Relaxed structures from a DFT study of an adlayer of Cp on Si-terminated NbSi2(10-12)

They can include metastable forms and reference structures, such as a clean host or a free molecule. Learned potentials proposed many of the starting structures, and made any amorphous part.

A slab (C20H20Nb27Si60), relaxed in rev-vdW-DF2 with the first 45 atoms held:
127
Lattice="14.3393 0 0 -4.658 10.7008 0 0 0 25" pbc="T T F"
Si 10.837 1.617 6
Si 6.56 2.243 6.037
Si -0.275 5.184 6
Si 9.787 5.81 6.037
Si 2.952 8.751 6
Si -1.325 9.377 6.037
Si 13.782 0.504 6.487
Si 2.67 4.071 6.487
Si 5.897 7.638 6.487
Nb 8.364 0.541 6.881
Si 4.105 1.081 6.863
Nb 11.592 4.108 6.881
Si 7.332 4.648 6.863
Nb 0.479 7.674 6.881
Si 10.559 8.215 6.863
Nb 0.284 2.986 7.313
Nb 3.511 6.553 7.313
Nb 6.738 10.12 7.313
Nb 1.702 0.082 7.744
Nb 4.929 3.648 7.744
Nb 8.156 7.215 7.744
Si 9.119 3.031 7.763
Si -1.993 6.598 7.763
Si 1.234 10.165 7.763
Si 12.238 1.901 8.138
Si 1.126 5.468 8.138
Si 4.353 9.035 8.138
Si 6.803 2.023 8.588
Si 2.526 2.649 8.626
Si 10.03 5.59 8.588
Si 5.753 6.216 8.626
Si -1.082 9.157 8.588
Si 8.981 9.783 8.626
Si 9.748 0.911 9.076
Si -1.364 4.478 9.076
Si 1.863 8.045 9.076
Nb 4.331 0.947 9.47
Si 0.071 1.487 9.451
Nb 7.558 4.514 9.47
Si 3.298 5.054 9.451
Nb 10.785 8.081 9.47
Si 6.525 8.621 9.451
Nb 10.589 3.393 9.901
Nb -0.523 6.96 9.901
Nb 2.704 10.526 9.901
Si 5.059 3.415 10.3
Nb 0.889 4.074 10.344
Si 8.302 7.003 10.306
Si -2.814 10.559 10.308
Nb 12.002 0.503 10.355
Nb 4.122 7.64 10.362
Si 8.2 2.308 10.713
Si 11.426 5.87 10.72
Si 0.311 9.445 10.723
Si 5.986 5.971 11.128
Si 9.239 9.554 11.137
Si 2.766 2.411 11.164
Si 12.873 3.153 11.256
Si 1.772 6.72 11.254
Si 4.99 10.288 11.258
Si 5.689 1.353 11.677
Si 8.9 4.94 11.718
Si -2.177 8.49 11.672
Nb 0.302 1.349 12.012
Nb 3.537 4.913 12.014
Nb 6.759 8.497 11.994
Si 10.369 1.927 12.142
Si -0.731 5.489 12.16
Si 2.479 9.065 12.156
Nb 3.303 0.223 12.395
Nb 6.523 3.782 12.354
Nb 9.778 7.369 12.366
Nb 7.912 0.907 12.923
Nb 11.143 4.482 12.939
Nb 0.041 8.039 12.937
Si 1.399 3.492 12.979
Si 4.754 6.976 13.038
Si 7.961 10.536 13.032
Si 4.147 2.616 13.231
Si -3.743 9.753 13.242
Si 7.382 6.271 13.309
Si 12.516 2.145 13.461
Si 8.811 3.332 13.501
Si 1.457 5.768 13.496
Si -2.304 6.955 13.53
Si 4.632 9.289 13.469
Si 0.917 10.522 13.533
H 9.94 1.346 14.88
H -1.133 4.868 14.875
H 2.061 8.486 14.897
C 9.216 0.572 15.116
C 12.489 4.094 15.131
C 1.369 7.686 15.142
H 8.391 5.3 15.262
C 7.511 5.974 15.267
C 12.89 2.681 15.365
C 1.82 6.289 15.392
C 4.961 9.862 15.363
H -0.391 2.43 15.506
H 5.861 4.42 15.539
H 6.015 9.611 15.525
H 2.885 6.077 15.551
C 7.968 0.77 15.727
C 0.109 7.84 15.742
H 7.439 1.719 15.796
C 11.247 4.288 15.751
H 10.725 5.241 15.834
H -0.452 8.771 15.807
C 6.288 5.372 15.854
H 8.535 7.919 15.864
C 7.71 7.228 16.033
C 11.874 2.145 16.261
C 0.806 5.721 16.272
C 3.938 9.332 16.257
C -0.213 6.627 16.441
C 2.953 10.272 16.434
C 10.89 3.085 16.45
H 11.868 1.122 16.638
H 3.933 8.313 16.638
H 0.83 4.701 16.655
C 5.809 6.207 16.82
C 6.696 7.353 16.936
H 9.966 2.94 17.008
H -1.14 6.451 16.985
H 2.026 10.129 16.987
H 4.918 6.041 17.426
H 6.558 8.175 17.639

A slab (C25H25Nb27Si60), relaxed in rev-vdW-DF2 with the first 45 atoms held:
137
Lattice="14.3393 0 0 -4.658 10.7008 0 0 0 25" pbc="T T F"
Si 10.837 1.617 6
Si 6.56 2.243 6.037
Si -0.275 5.184 6
Si 9.787 5.81 6.037
Si 2.952 8.751 6
Si -1.325 9.377 6.037
Si 13.782 0.504 6.487
Si 2.67 4.071 6.487
Si 5.897 7.638 6.487
Nb 8.364 0.541 6.881
Si 4.105 1.081 6.863
Nb 11.592 4.108 6.881
Si 7.332 4.648 6.863
Nb 0.479 7.674 6.881
Si 10.559 8.215 6.863
Nb 0.284 2.986 7.313
Nb 3.511 6.553 7.313
Nb 6.738 10.12 7.313
Nb 1.702 0.082 7.744
Nb 4.929 3.648 7.744
Nb 8.156 7.215 7.744
Si 9.119 3.031 7.763
Si -1.993 6.598 7.763
Si 1.234 10.165 7.763
Si 12.238 1.901 8.138
Si 1.126 5.468 8.138
Si 4.353 9.035 8.138
Si 6.803 2.023 8.588
Si 2.526 2.649 8.626
Si 10.03 5.59 8.588
Si 5.753 6.216 8.626
Si -1.082 9.157 8.588
Si 8.981 9.783 8.626
Si 9.748 0.911 9.076
Si -1.364 4.478 9.076
Si 1.863 8.045 9.076
Nb 4.331 0.947 9.47
Si 0.071 1.487 9.451
Nb 7.558 4.514 9.47
Si 3.298 5.054 9.451
Nb 10.785 8.081 9.47
Si 6.525 8.621 9.451
Nb 10.589 3.393 9.901
Nb -0.523 6.96 9.901
Nb 2.704 10.526 9.901
Si 5.077 3.424 10.316
Si 8.292 6.995 10.299
Nb 4.12 7.641 10.345
Si -2.807 10.571 10.301
Nb 12.006 0.504 10.358
Nb 0.888 4.072 10.351
Si 8.199 2.313 10.718
Si 11.427 5.87 10.711
Si 0.321 9.433 10.716
Si 2.767 2.412 11.128
Si 9.218 9.545 11.115
Si 5.959 5.962 11.194
Si 1.756 6.712 11.244
Si 4.987 10.275 11.241
Si 12.873 3.157 11.254
Si 5.716 1.351 11.667
Si 8.886 4.941 11.722
Si -2.203 8.505 11.712
Nb 0.305 1.363 11.99
Nb 3.52 4.915 12.011
Nb 6.755 8.501 11.993
Si 10.404 1.89 12.121
Si -0.738 5.491 12.133
Si 2.505 9.042 12.166
Nb 3.327 0.226 12.352
Nb 6.514 3.772 12.421
Nb 9.762 7.363 12.354
Nb 7.933 0.886 12.922
Nb 11.141 4.476 12.926
Nb 0.038 8.044 12.936
Si 1.477 3.422 13.028
Si 4.549 7.104 12.978
Si 8.008 10.518 13.046
Si 4.093 2.604 13.207
Si 7.392 6.299 13.232
Si -3.708 9.849 13.303
Si 8.885 3.273 13.437
Si 12.519 2.138 13.459
Si 1.408 5.723 13.466
Si -2.294 6.893 13.495
Si 4.71 9.36 13.529
Si 0.927 10.517 13.517
H 6.592 3.432 14.823
H 9.977 1.377 14.908
H -1.133 4.889 14.857
H 2.094 8.45 14.882
C 9.25 0.601 15.13
C 12.477 4.125 15.111
C 7.203 5.627 15.132
C 1.377 7.675 15.136
C 6.328 4.431 15.194
H -2.635 8.898 15.23
H 8.277 5.444 15.318
C -3.526 9.555 15.262
C 12.864 2.712 15.357
C 1.779 6.263 15.369
C 5.003 9.899 15.425
H -0.421 2.446 15.498
H 2.839 6.016 15.502
H 9.214 7.967 15.577
H 6.058 9.688 15.639
C 7.978 0.801 15.691
C 11.241 4.34 15.74
H 2.129 0.821 15.822
H 7.457 1.754 15.765
H 10.733 5.301 15.816
C 0.134 7.868 15.757
H -0.389 8.82 15.841
C 9.615 8.935 15.876
C 1.321 0.116 16.014
C 5.243 4.713 15.986
C 6.538 6.606 15.999
H 4.415 4.036 16.195
H 6.915 7.608 16.194
C 11.851 2.197 16.267
C 0.766 5.725 16.265
C 3.948 9.382 16.294
C 2.949 10.313 16.411
C 10.879 3.15 16.456
C 5.379 6.052 16.487
C -0.22 6.664 16.456
H 0.758 4.701 16.639
H 11.839 1.179 16.653
H 3.924 8.372 16.693
C 9.132 9.77 16.84
C 0.317 0.233 16.931
H 2.003 10.172 16.932
H 9.957 3.019 17.023
H -1.145 6.516 17.013
H 4.681 6.527 17.174
H 8.254 9.595 17.463
H 0.176 1.059 17.628

A slab (C25H25Nb27Si60), relaxed in rev-vdW-DF2 with the first 45 atoms held:
137
Lattice="14.3393 0 0 -4.658 10.7008 0 0 0 25" pbc="T T F"
Si 10.837 1.617 6
Si 6.56 2.243 6.037
Si -0.275 5.184 6
Si 9.787 5.81 6.037
Si 2.952 8.751 6
Si -1.325 9.377 6.037
Si 13.782 0.504 6.487
Si 2.67 4.071 6.487
Si 5.897 7.638 6.487
Nb 8.364 0.541 6.881
Si 4.105 1.081 6.863
Nb 11.592 4.108 6.881
Si 7.332 4.648 6.863
Nb 0.479 7.674 6.881
Si 10.559 8.215 6.863
Nb 0.284 2.986 7.313
Nb 3.511 6.553 7.313
Nb 6.738 10.12 7.313
Nb 1.702 0.082 7.744
Nb 4.929 3.648 7.744
Nb 8.156 7.215 7.744
Si 9.119 3.031 7.763
Si -1.993 6.598 7.763
Si 1.234 10.165 7.763
Si 12.238 1.901 8.138
Si 1.126 5.468 8.138
Si 4.353 9.035 8.138
Si 6.803 2.023 8.588
Si 2.526 2.649 8.626
Si 10.03 5.59 8.588
Si 5.753 6.216 8.626
Si -1.082 9.157 8.588
Si 8.981 9.783 8.626
Si 9.748 0.911 9.076
Si -1.364 4.478 9.076
Si 1.863 8.045 9.076
Nb 4.331 0.947 9.47
Si 0.071 1.487 9.451
Nb 7.558 4.514 9.47
Si 3.298 5.054 9.451
Nb 10.785 8.081 9.47
Si 6.525 8.621 9.451
Nb 10.589 3.393 9.901
Nb -0.523 6.96 9.901
Nb 2.704 10.526 9.901
Si 5.077 3.423 10.315
Si 8.293 6.995 10.299
Nb 4.12 7.641 10.345
Si -2.807 10.57 10.301
Nb 12.006 0.503 10.359
Nb 0.888 4.072 10.351
Si 8.199 2.313 10.718
Si 11.427 5.87 10.711
Si 0.321 9.434 10.716
Si 2.767 2.412 11.128
Si 9.218 9.544 11.116
Si 5.959 5.961 11.192
Si 1.756 6.712 11.244
Si 4.987 10.274 11.241
Si 12.873 3.157 11.254
Si 5.715 1.351 11.667
Si 8.886 4.941 11.722
Si -2.203 8.505 11.712
Nb 0.305 1.363 11.99
Nb 3.52 4.915 12.011
Nb 6.755 8.5 11.993
Si 10.404 1.89 12.121
Si -0.738 5.491 12.133
Si 2.505 9.042 12.165
Nb 3.326 0.226 12.353
Nb 6.514 3.771 12.42
Nb 9.761 7.362 12.355
Nb 7.933 0.886 12.922
Nb 11.141 4.476 12.926
Nb 0.038 8.044 12.936
Si 1.476 3.422 13.028
Si 4.551 7.103 12.978
Si 8.004 10.52 13.045
Si 4.092 2.603 13.207
Si 7.391 6.298 13.231
Si -3.712 9.848 13.302
Si 8.885 3.273 13.437
Si 12.519 2.14 13.46
Si 1.408 5.722 13.466
Si -2.292 6.894 13.494
Si 4.709 9.359 13.528
Si 0.927 10.517 13.518
H 6.59 3.427 14.828
H 9.978 1.376 14.907
H -1.132 4.89 14.858
H 2.096 8.449 14.88
C 9.252 0.6 15.129
C 12.477 4.127 15.112
C 7.201 5.623 15.129
C 1.379 7.674 15.136
C 6.326 4.426 15.198
H -2.619 8.926 15.23
H 8.275 5.441 15.315
C -3.54 9.541 15.261
C 12.863 2.714 15.359
C 1.781 6.262 15.369
C 5.005 9.897 15.424
H -0.423 2.446 15.504
H 2.841 6.014 15.5
H 9.275 7.873 15.544
H 6.061 9.687 15.637
C 7.981 0.8 15.692
C 11.24 4.344 15.737
H 7.461 1.753 15.766
H 10.733 5.305 15.813
C 0.138 7.868 15.759
H -0.384 8.82 15.842
H 2.016 0.845 15.854
C 9.627 8.857 15.857
C 1.24 0.1 16.029
C 5.246 4.71 15.994
C 6.538 6.604 15.995
H 4.419 4.033 16.209
H 6.916 7.607 16.183
C 11.845 2.2 16.267
C 0.768 5.724 16.266
C 3.951 9.381 16.293
C 2.952 10.312 16.411
C 10.874 3.153 16.453
C 5.382 6.051 16.491
C -0.217 6.664 16.458
H 0.76 4.7 16.64
H 11.831 1.181 16.652
H 3.927 8.371 16.692
C 9.095 9.657 16.826
C 0.223 0.158 16.938
H 2.006 10.171 16.933
H 9.951 3.024 17.017
H -1.141 6.517 17.016
H 4.686 6.528 17.179
H 8.221 9.434 17.439
H 0.036 0.968 17.643

A slab (C25H25Nb27Si60), relaxed in rev-vdW-DF2 with the first 45 atoms held:
137
Lattice="14.3393 0 0 -4.658 10.7008 0 0 0 25" pbc="T T F"
Si 10.837 1.617 6
Si 6.56 2.243 6.037
Si -0.275 5.184 6
Si 9.787 5.81 6.037
Si 2.952 8.751 6
Si -1.325 9.377 6.037
Si 13.782 0.504 6.487
Si 2.67 4.071 6.487
Si 5.897 7.638 6.487
Nb 8.364 0.541 6.881
Si 4.105 1.081 6.863
Nb 11.592 4.108 6.881
Si 7.332 4.648 6.863
Nb 0.479 7.674 6.881
Si 10.559 8.215 6.863
Nb 0.284 2.986 7.313
Nb 3.511 6.553 7.313
Nb 6.738 10.12 7.313
Nb 1.702 0.082 7.744
Nb 4.929 3.648 7.744
Nb 8.156 7.215 7.744
Si 9.119 3.031 7.763
Si -1.993 6.598 7.763
Si 1.234 10.165 7.763
Si 12.238 1.901 8.138
Si 1.126 5.468 8.138
Si 4.353 9.035 8.138
Si 6.803 2.023 8.588
Si 2.526 2.649 8.626
Si 10.03 5.59 8.588
Si 5.753 6.216 8.626
Si -1.082 9.157 8.588
Si 8.981 9.783 8.626
Si 9.748 0.911 9.076
Si -1.364 4.478 9.076
Si 1.863 8.045 9.076
Nb 4.331 0.947 9.47
Si 0.071 1.487 9.451
Nb 7.558 4.514 9.47
Si 3.298 5.054 9.451
Nb 10.785 8.081 9.47
Si 6.525 8.621 9.451
Nb 10.589 3.393 9.901
Nb -0.523 6.96 9.901
Nb 2.704 10.526 9.901
Nb 12.001 0.494 10.297
Si 5.097 3.442 10.312
Si 8.298 6.988 10.295
Nb 4.113 7.643 10.338
Si -2.805 10.564 10.297
Nb 0.889 4.068 10.351
Si 8.217 2.283 10.732
Si 11.431 5.868 10.723
Si 0.322 9.437 10.712
Si 2.763 2.407 11.077
Si 12.847 3.074 11.156
Si 5.974 5.992 11.166
Si 1.754 6.709 11.238
Si 4.974 10.26 11.214
Si 9.146 9.57 11.278
Si 5.702 1.368 11.717
Si 8.961 4.893 11.735
Si -2.197 8.492 11.708
Nb 0.318 1.363 11.996
Nb 3.532 4.918 11.986
Nb 6.764 8.514 12.014
Si 10.444 1.916 12.21
Si -0.731 5.459 12.16
Si 2.52 9.024 12.161
Nb 9.781 7.329 12.338
Nb 3.314 0.235 12.362
Nb 6.522 3.81 12.415
Si 12.259 0.215 12.933
Nb 7.944 0.865 12.923
Nb 11.233 4.421 12.933
Nb 0.028 8.04 12.912
Si 4.547 7.095 12.975
Si 1.635 3.306 13.063
Si 7.38 6.264 13.166
Si -3.688 9.823 13.241
Si 4.157 2.679 13.298
Si 1.35 5.64 13.393
Si 12.942 2.581 13.5
Si -2.264 6.858 13.495
Si 4.734 9.356 13.519
Si 0.954 10.445 13.485
Si 8.792 3.285 13.594
H 2.004 8.388 14.899
H 9.926 1.27 14.999
H 6.649 3.454 15.049
C 1.242 7.643 15.108
C 9.235 0.467 15.231
C -3.811 9.638 15.237
C 4.562 2.577 15.287
C 1.576 6.207 15.286
H 4.825 1.514 15.4
C 10.584 3.718 15.425
H -3.216 8.723 15.388
H 8.413 8.812 15.374
H 11.169 2.806 15.51
C 5.643 3.567 15.46
C 9.101 3.762 15.518
H 2.623 5.932 15.459
C 5.045 9.775 15.457
H 6.105 9.573 15.639
C 9.105 9.612 15.636
C 11.086 4.999 15.652
C 0.017 7.873 15.747
C 1.381 0.175 15.841
H 2.424 0.479 15.765
C 7.941 0.576 15.77
H 7.337 1.478 15.836
H -2.199 5.224 15.782
C 8.811 5.155 15.886
H -0.468 8.842 15.86
C 9.975 5.871 15.954
H 8.625 2.991 16.137
C 3.455 3.097 16.098
H 7.812 5.546 16.062
H 2.498 2.598 16.233
C 5.175 4.605 16.228
C 0.539 5.68 16.17
H 10.053 6.933 16.18
C 13.483 0.063 16.32
C 4.007 9.159 16.268
C 0.355 0.848 16.444
C -0.381 6.667 16.423
C 2.962 10.039 16.42
H 0.486 4.644 16.506
H 5.712 5.518 16.482
H 4.035 8.126 16.617
H 12.509 0.355 16.716
C 3.836 4.295 16.65
H 0.419 1.814 16.946
H 2.016 9.827 16.916
H -1.274 6.577 17.038
H 3.232 4.909 17.317

A slab (C25H25Nb27Si60), relaxed in rev-vdW-DF2 with the first 45 atoms held:
137
Lattice="14.3393 0 0 -4.658 10.7008 0 0 0 25" pbc="T T F"
Si 10.837 1.617 6
Si 6.56 2.243 6.037
Si -0.275 5.184 6
Si 9.787 5.81 6.037
Si 2.952 8.751 6
Si -1.325 9.377 6.037
Si 13.782 0.504 6.487
Si 2.67 4.071 6.487
Si 5.897 7.638 6.487
Nb 8.364 0.541 6.881
Si 4.105 1.081 6.863
Nb 11.592 4.108 6.881
Si 7.332 4.648 6.863
Nb 0.479 7.674 6.881
Si 10.559 8.215 6.863
Nb 0.284 2.986 7.313
Nb 3.511 6.553 7.313
Nb 6.738 10.12 7.313
Nb 1.702 0.082 7.744
Nb 4.929 3.648 7.744
Nb 8.156 7.215 7.744
Si 9.119 3.031 7.763
Si -1.993 6.598 7.763
Si 1.234 10.165 7.763
Si 12.238 1.901 8.138
Si 1.126 5.468 8.138
Si 4.353 9.035 8.138
Si 6.803 2.023 8.588
Si 2.526 2.649 8.626
Si 10.03 5.59 8.588
Si 5.753 6.216 8.626
Si -1.082 9.157 8.588
Si 8.981 9.783 8.626
Si 9.748 0.911 9.076
Si -1.364 4.478 9.076
Si 1.863 8.045 9.076
Nb 4.331 0.947 9.47
Si 0.071 1.487 9.451
Nb 7.558 4.514 9.47
Si 3.298 5.054 9.451
Nb 10.785 8.081 9.47
Si 6.525 8.621 9.451
Nb 10.589 3.393 9.901
Nb -0.523 6.96 9.901
Nb 2.704 10.526 9.901
Nb 12.007 0.49 10.307
Si 5.092 3.454 10.307
Nb 0.892 4.073 10.313
Si 8.3 6.985 10.303
Nb 4.114 7.636 10.306
Si -2.789 10.582 10.301
Si 8.223 2.297 10.702
Si 11.449 5.868 10.73
Si 0.347 9.425 10.707
Si 12.833 3.058 11.133
Si 5.956 6.015 11.238
Si 1.735 6.688 11.181
Si 4.966 10.199 11.175
Si 2.731 2.447 11.264
Si 9.151 9.581 11.3
Si 5.716 1.353 11.698
Si 8.967 4.895 11.749
Si -2.177 8.479 11.708
Nb 0.321 1.377 12.009
Nb 3.541 4.967 11.995
Nb 6.766 8.512 12.028
Si 2.546 8.998 12.187
Nb 3.365 0.205 12.341
Si 10.445 1.901 12.27
Si -0.638 5.44 12.254
Nb 9.791 7.338 12.349
Nb 6.577 3.783 12.368
Nb 7.963 0.841 12.794
Si 1.192 3.683 12.911
Nb 11.237 4.437 12.926
Si 4.394 7.357 12.932
Nb 0.068 8.036 12.919
Si 12.211 0.208 12.962
Si 4.238 2.726 13.238
Si 7.389 6.219 13.201
Si -3.664 9.836 13.237
Si 12.886 2.581 13.486
Si 1.637 5.93 13.546
Si -2.238 6.882 13.511
Si 1.032 10.471 13.53
Si 8.81 3.194 13.585
Si 4.913 9.63 13.73
C 3.947 2.635 15.229
C 1.257 7.718 15.243
H 1.963 8.543 15.164
C -3.759 9.786 15.213
H 2.939 3.08 15.288
H 10.266 5.699 15.302
C 10.293 4.616 15.398
H -2.765 9.324 15.382
C 9.083 3.771 15.487
C 1.705 6.304 15.465
H 1.381 1.292 15.563
H 5.229 4.494 15.552
H 6.826 7.792 15.639
H 9.304 7.943 15.647
H 3.427 0.474 15.729
C -0.078 7.809 15.668
C 5.312 9.486 15.678
C 0.752 0.441 15.807
C 5.061 3.442 15.786
H 8.123 4.225 15.757
H 2.73 6.132 15.816
H -0.635 8.739 15.768
C 9.483 9.001 15.838
H 5.998 10.345 15.777
C 4.114 1.307 15.854
C 11.375 3.858 15.855
H 12.395 4.218 15.968
C 5.885 8.17 16.033
C 9.53 2.53 16.111
C 0.576 5.661 16.148
C -0.468 6.542 16.241
H 8.881 1.682 16.322
C 10.893 2.572 16.277
H 0.569 4.616 16.458
C 4.058 9.562 16.473
H 3.363 10.4 16.452
C 5.241 1.317 16.631
H 11.517 1.758 16.643
C 5.827 2.637 16.587
C 14.027 0.437 16.656
H -1.453 6.335 16.658
C 8.78 9.81 16.68
C 5.032 7.527 16.883
H 6.726 2.936 17.126
H 5.634 0.471 17.197
H 13.678 1.288 17.241
C 3.901 8.396 17.161
H 5.171 6.527 17.296
H 7.92 9.512 17.279
H 3.058 8.138 17.803

A slab (C30H30Nb27Si60), relaxed in rev-vdW-DF2 with the first 45 atoms held:
147
Lattice="14.3393 0 0 -4.658 10.7008 0 0 0 25" pbc="T T F"
Si 10.837 1.617 6
Si 6.56 2.243 6.037
Si -0.275 5.184 6
Si 9.787 5.81 6.037
Si 2.952 8.751 6
Si -1.325 9.377 6.037
Si 13.782 0.504 6.487
Si 2.67 4.071 6.487
Si 5.897 7.638 6.487
Nb 8.364 0.541 6.881
Si 4.105 1.081 6.863
Nb 11.592 4.108 6.881
Si 7.332 4.648 6.863
Nb 0.479 7.674 6.881
Si 10.559 8.215 6.863
Nb 0.284 2.986 7.313
Nb 3.511 6.553 7.313
Nb 6.738 10.12 7.313
Nb 1.702 0.082 7.744
Nb 4.929 3.648 7.744
Nb 8.156 7.215 7.744
Si 9.119 3.031 7.763
Si -1.993 6.598 7.763
Si 1.234 10.165 7.763
Si 12.238 1.901 8.138
Si 1.126 5.468 8.138
Si 4.353 9.035 8.138
Si 6.803 2.023 8.588
Si 2.526 2.649 8.626
Si 10.03 5.59 8.588
Si 5.753 6.216 8.626
Si -1.082 9.157 8.588
Si 8.981 9.783 8.626
Si 9.748 0.911 9.076
Si -1.364 4.478 9.076
Si 1.863 8.045 9.076
Nb 4.331 0.947 9.47
Si 0.071 1.487 9.451
Nb 7.558 4.514 9.47
Si 3.298 5.054 9.451
Nb 10.785 8.081 9.47
Si 6.525 8.621 9.451
Nb 10.589 3.393 9.901
Nb -0.523 6.96 9.901
Nb 2.704 10.526 9.901
Si 5.073 3.425 10.301
Si 8.3 6.992 10.301
Si -2.812 10.559 10.301
Nb 12.001 0.5 10.376
Nb 0.888 4.067 10.375
Nb 4.115 7.634 10.376
Si 8.188 2.306 10.711
Si 11.415 5.873 10.711
Si 0.302 9.44 10.711
Si 2.767 2.406 11.079
Si 5.995 5.973 11.079
Si 9.221 9.54 11.079
Si 12.876 3.159 11.277
Si 1.763 6.726 11.277
Si 4.99 10.293 11.277
Si 5.666 1.375 11.712
Si 8.893 4.942 11.712
Si -2.219 8.509 11.712
Nb 0.305 1.34 11.987
Nb 3.532 4.907 11.987
Nb 6.76 8.474 11.988
Si 10.349 1.935 12.142
Si -0.763 5.501 12.142
Si 2.464 9.068 12.142
Nb 3.294 0.24 12.364
Nb 6.521 3.807 12.365
Nb 9.748 7.373 12.365
Nb 7.894 0.912 12.916
Nb 11.12 4.479 12.916
Nb 0.008 8.046 12.916
Si 1.649 3.275 13.087
Si 4.877 6.84 13.088
Si 8.103 10.409 13.087
Si 4.16 2.656 13.345
Si 7.388 6.223 13.345
Si -3.725 9.791 13.345
Si 12.466 2.058 13.416
Si 1.354 5.625 13.416
Si 4.58 9.191 13.415
Si 8.803 3.332 13.496
Si -2.309 6.899 13.496
Si 0.918 10.466 13.496
H 9.872 1.265 14.872
H -1.244 4.835 14.875
H 1.982 8.402 14.875
C 9.143 0.495 15.106
C 12.368 4.063 15.107
C 1.256 7.63 15.107
H 5.743 2.686 15.155
H 8.969 6.25 15.157
H -2.142 9.82 15.154
C 12.759 2.648 15.318
C 4.645 2.668 15.285
C 1.647 6.215 15.318
C 7.871 6.235 15.286
C -3.24 9.803 15.285
C 4.873 9.78 15.318
H -0.528 2.407 15.489
H 2.701 5.974 15.487
H 5.925 9.536 15.489
H 1.131 1.322 15.58
H 4.357 4.888 15.581
H 7.587 8.455 15.58
C 7.908 0.693 15.735
C 11.132 4.258 15.736
C 0.02 7.824 15.737
H 7.394 1.646 15.845
H 10.617 5.21 15.847
H -0.496 8.775 15.849
C 0.884 0.322 15.927
C 4.111 3.887 15.928
C 7.338 7.455 15.927
H 4.375 0.509 15.97
H 7.596 4.077 15.971
H 10.828 7.645 15.97
C 4.153 1.561 16.143
C 7.375 5.129 16.143
C -3.733 8.697 16.142
C 11.74 2.103 16.208
C 0.63 5.669 16.209
C 3.853 9.238 16.209
C 10.766 3.047 16.418
C -0.344 6.612 16.419
C 2.881 10.184 16.418
H 11.732 1.075 16.568
H 0.624 4.641 16.569
H 3.843 8.21 16.57
H 9.845 2.906 16.983
C 3.353 3.529 17.004
H -1.264 6.471 16.985
C 6.577 7.098 17.001
H 1.96 10.046 16.983
C -4.533 10.665 17.002
C 3.386 2.083 17.14
C 6.606 5.653 17.138
C 9.838 9.219 17.138
H 13.936 0.643 17.671
H 2.827 4.208 17.675
H 6.048 7.778 17.669
H 2.859 1.513 17.905
H 6.076 5.085 17.901
H 9.31 8.65 17.902
